Relaxed structures: Cmcm ZrSi(001) on P-3m1 Ge2As2Te5(0001)

6 cells of ZrSi(001) on 8 of Ge2As2Te5(0001), with [110] along [5-4-10]; the film is strained by +3.2% and +1.2% in the plane and −1.1% along its normal. The learned potential PET-MAD placed the film on the substrate, for up to three pairs of terminations. DFT then relaxed up to 6 Å on each side of the interface, with the rest of the substrate held and the rest of the film rigid, and the same atoms of each slab alone.

The interface (32 As, 32 Ge, 42 Si, 80 Te and 42 Zr atoms), relaxed in r2SCAN+rVV10:
228
Lattice="-2.0555 10.6807 0 -10.2775 -3.5602 0 0 0 57.6" pbc="T T F"
Te -8.221 -2.373 6.687
Te -10.276 1.187 6.687
Te -6.165 1.187 6.687
Te -2.054 1.187 6.687
Te -8.221 4.747 6.687
Te -4.11 4.747 6.687
Te -6.165 8.308 6.687
Te -2.054 8.308 6.687
As -8.221 0.002 8.252
As -4.11 0.002 8.252
As 0.001 0.002 8.252
As -10.277 3.562 8.252
As -6.166 3.562 8.252
As -2.055 3.562 8.252
As -8.221 7.122 8.252
As -4.11 7.122 8.252
Te -10.273 -1.186 10.078
Te -6.162 -1.185 10.078
Te -8.218 2.375 10.078
Te -4.107 2.375 10.078
Te -10.273 5.935 10.078
Te -6.162 5.935 10.078
Te -2.051 5.935 10.078
Te -4.107 9.495 10.078
Ge -8.222 -2.374 11.776
Ge -10.277 1.187 11.776
Ge -6.167 1.187 11.776
Ge -2.055 1.187 11.776
Ge -8.222 4.747 11.776
Ge -4.111 4.747 11.776
Ge -6.167 8.307 11.776
Ge -2.055 8.307 11.776
Te -8.222 0 13.55
Te -4.111 0 13.55
Te 0 0 13.55
Te -10.278 3.56 13.55
Te -6.167 3.56 13.55
Te -2.055 3.56 13.55
Te -8.222 7.12 13.55
Te -4.111 7.12 13.55
Ge -10.278 -1.187 15.323
Ge -6.167 -1.187 15.323
Ge -8.222 2.373 15.323
Ge -4.111 2.373 15.323
Ge -10.278 5.934 15.323
Ge -6.167 5.934 15.323
Ge -2.055 5.934 15.323
Ge -4.111 9.494 15.323
Te -8.222 -2.374 17.024
Te -10.277 1.187 17.024
Te -6.167 1.187 17.024
Te -2.055 1.187 17.024
Te -8.222 4.747 17.024
Te -4.111 4.747 17.024
Te -6.167 8.307 17.024
Te -2.055 8.307 17.024
As -8.222 0 18.89
As -4.111 0 18.89
As 0 0 18.89
As -10.278 3.56 18.89
As -6.167 3.56 18.89
As -2.055 3.56 18.89
As -8.222 7.12 18.89
As -4.111 7.12 18.89
Te -10.278 -1.187 20.424
Te -6.167 -1.187 20.424
Te -8.222 2.373 20.424
Te -4.111 2.373 20.424
Te -10.278 5.934 20.424
Te -6.167 5.934 20.424
Te -2.055 5.934 20.424
Te -4.111 9.494 20.424
Te -8.222 -2.374 23.56
Te -10.277 1.187 23.56
Te -6.167 1.187 23.56
Te -2.055 1.187 23.56
Te -8.222 4.747 23.56
Te -4.111 4.747 23.56
Te -6.167 8.307 23.56
Te -2.055 8.307 23.56
As -8.222 0 25.094
As -4.111 0 25.094
As 0 0 25.094
As -10.278 3.56 25.094
As -6.167 3.56 25.094
As -2.055 3.56 25.094
As -8.222 7.12 25.094
As -4.111 7.12 25.094
Te -10.278 -1.187 26.96
Te -6.167 -1.187 26.96
Te -8.222 2.373 26.96
Te -4.111 2.373 26.96
Te -10.278 5.934 26.96
Te -6.167 5.934 26.96
Te -2.055 5.934 26.96
Te -4.111 9.494 26.96
Ge -8.222 -2.374 28.661
Ge -10.277 1.187 28.661
Ge -6.167 1.187 28.661
Ge -2.055 1.187 28.661
Ge -8.222 4.747 28.661
Ge -4.111 4.747 28.661
Ge -6.167 8.307 28.661
Ge -2.055 8.307 28.661
Te -8.222 0 30.435
Te -4.111 0 30.435
Te 0 0 30.435
Te -10.278 3.56 30.435
Te -6.167 3.56 30.435
Te -2.055 3.56 30.435
Te -8.222 7.12 30.435
Te -4.111 7.12 30.435
Ge -10.278 -1.187 32.208
Ge -6.167 -1.187 32.208
Ge -8.222 2.373 32.208
Ge -4.111 2.373 32.208
Ge -10.278 5.934 32.208
Ge -6.167 5.934 32.208
Ge -2.055 5.934 32.208
Ge -4.111 9.494 32.208
Te -8.245 -2.441 33.755
Te -6.069 1.184 33.911
Te -1.991 1.188 33.855
Te -10.219 1.268 33.928
Te -6.141 8.284 33.896
Te -2.04 8.284 33.906
Te -8.206 4.719 34.019
Te -4.118 4.805 34.001
As -10.364 3.588 35.391
As -4.406 7.118 35.55
As -4.267 0.198 35.756
As -0.308 0.163 35.796
As -2.133 3.708 35.789
As -6.358 3.626 35.947
As -8.84 7.728 35.96
As -7.786 -0.682 36.082
Te -4.027 2.413 37.209
Te -10.104 -1.263 37.356
Te -6.205 5.844 37.471
Te -2.284 5.818 37.548
Te -10.183 6.046 37.577
Te -3.921 9.73 37.687
Te -8.714 2.287 37.846
Te -5.705 -0.709 38.105
Zr -9.914 -3.409 39.655
Zr -3.407 0.703 39.752
Zr -4.391 6.003 39.807
Zr -8.176 6.692 39.758
Si -2.159 7.868 39.843
Si -7.72 -1.634 39.895
Zr -10.915 1.866 39.902
Si -1.219 2.561 39.873
Si -4.969 3.1 39.901
Si -8.623 3.825 39.875
Si -5.888 8.423 39.859
Zr -7.096 1.217 39.99
Zr -5.633 -1.232 41.734
Zr -9.426 -0.605 41.727
Si -1.404 0.976 41.665
Si -8.929 2.173 41.717
Zr -2.935 3.542 41.739
Zr -10.466 4.72 41.715
Si -2.432 6.333 41.701
Si -6.193 6.906 41.694
Si -9.996 7.486 41.679
Zr -3.924 8.868 41.72
Si -5.11 1.58 41.751
Zr -6.652 4.133 41.757
Si -7.642 -1.607 43.577
Zr -3.374 0.607 43.58
Zr -7.156 1.207 43.58
Zr -10.927 1.8 43.571
Si -1.142 2.547 43.58
Si -4.894 3.154 43.608
Si -8.667 3.749 43.575
Zr -4.414 5.96 43.57
Zr -8.192 6.547 43.554
Zr -11.97 7.142 43.558
Si -2.155 7.903 43.586
Si -5.919 8.488 43.581
Zr -5.639 -1.199 45.435
Zr -9.408 -0.606 45.435
Si -1.402 0.992 45.435
Si -5.171 1.586 45.435
Si -8.939 2.179 45.435
Zr -2.899 3.548 45.435
Zr -6.667 4.141 45.435
Zr -10.436 4.734 45.435
Si -2.43 6.333 45.435
Si -6.199 6.926 45.435
Si -9.967 7.52 45.435
Zr -3.926 8.888 45.435
Si -7.639 -1.59 47.281
Zr -3.399 0.589 47.269
Zr -7.167 1.182 47.269
Zr -10.935 1.775 47.269
Si -1.13 2.563 47.281
Si -4.899 3.157 47.281
Si -8.667 3.75 47.281
Zr -4.426 5.929 47.269
Zr -8.195 6.522 47.269
Zr -11.963 7.116 47.269
Si -2.158 7.904 47.281
Si -5.926 8.497 47.281
Si -1.397 0.988 49.107
Si -5.166 1.582 49.107
Si -8.934 2.175 49.107
Si -2.425 6.329 49.107
Si -6.193 6.922 49.107
Si -9.962 7.515 49.107
Zr -5.646 -1.209 49.172
Zr -9.415 -0.616 49.172
Zr -2.905 3.538 49.172
Zr -6.674 4.131 49.172
Zr -10.442 4.725 49.172
Zr -3.933 8.878 49.172
Zr -3.391 0.608 50.836
Zr -7.16 1.201 50.836
Zr -10.928 1.795 50.836
Zr -4.419 5.948 50.836
Zr -8.187 6.542 50.836
Zr -11.956 7.135 50.836
Si -7.676 -1.794 51.051
Si -1.167 2.359 51.051
Si -4.936 2.953 51.051
Si -8.704 3.546 51.051
Si -2.195 7.699 51.051
Si -5.963 8.293 51.051

The strained slab of Cmcm ZrSi(001) alone (42 Si and 42 Zr atoms), relaxed in r2SCAN+rVV10:
84
Lattice="-2.0555 10.6807 0 -10.2775 -3.5602 0 0 0 25.6" pbc="T T F"
Si -7.588 -1.833 7.17
Si -1.079 2.321 7.17
Si -4.847 2.914 7.17
Si -8.616 3.508 7.17
Si -2.107 7.661 7.17
Si -5.875 8.255 7.17
Zr -3.305 0.567 7.39
Zr -7.074 1.16 7.39
Zr -10.842 1.753 7.39
Zr -4.333 5.907 7.39
Zr -8.102 6.5 7.39
Zr -11.87 7.094 7.39
Zr -5.565 -1.279 9.049
Zr -9.334 -0.686 9.049
Zr -2.825 3.468 9.049
Zr -6.593 4.062 9.049
Zr -10.361 4.655 9.049
Zr -3.852 8.809 9.049
Si -1.315 0.918 9.114
Si -5.083 1.511 9.114
Si -8.852 2.104 9.114
Si -2.343 6.258 9.114
Si -6.111 6.851 9.114
Si -9.879 7.445 9.114
Si -7.553 -1.642 10.943
Si -1.044 2.511 10.944
Si -4.812 3.105 10.944
Si -8.581 3.698 10.944
Si -2.072 7.852 10.944
Si -5.84 8.445 10.944
Zr -3.306 0.554 10.951
Zr -7.074 1.148 10.951
Zr -10.843 1.741 10.951
Zr -4.334 5.895 10.951
Zr -8.102 6.488 10.951
Zr -11.87 7.081 10.951
Zr -5.557 -1.256 12.8
Zr -9.325 -0.662 12.8
Si -1.32 0.936 12.8
Si -5.088 1.53 12.8
Si -8.857 2.123 12.8
Zr -2.816 3.491 12.8
Zr -6.584 4.085 12.8
Zr -10.353 4.678 12.8
Si -2.347 6.277 12.8
Si -6.116 6.87 12.8
Si -9.884 7.463 12.8
Zr -3.844 8.832 12.8
Si -7.557 -1.646 14.645
Zr -3.316 0.532 14.633
Zr -7.084 1.126 14.633
Zr -10.853 1.719 14.633
Si -1.047 2.507 14.645
Si -4.816 3.101 14.645
Si -8.584 3.694 14.645
Zr -4.344 5.873 14.633
Zr -8.112 6.466 14.633
Zr -11.88 7.06 14.633
Si -2.075 7.848 14.645
Si -5.844 8.441 14.645
Zr -5.563 -1.265 16.537
Zr -9.332 -0.672 16.537
Si -1.314 0.932 16.472
Si -5.083 1.526 16.472
Si -8.851 2.119 16.472
Zr -2.823 3.482 16.537
Zr -6.591 4.075 16.537
Zr -10.36 4.668 16.537
Si -2.342 6.273 16.472
Si -6.11 6.866 16.472
Si -9.879 7.459 16.472
Zr -3.85 8.822 16.537
Zr -3.308 0.552 18.201
Zr -7.077 1.145 18.201
Zr -10.845 1.739 18.201
Zr -4.336 5.892 18.201
Zr -8.104 6.486 18.201
Zr -11.873 7.079 18.201
Si -7.593 -1.851 18.415
Si -1.084 2.303 18.415
Si -4.853 2.896 18.415
Si -8.621 3.49 18.415
Si -2.112 7.643 18.415
Si -5.88 8.237 18.415
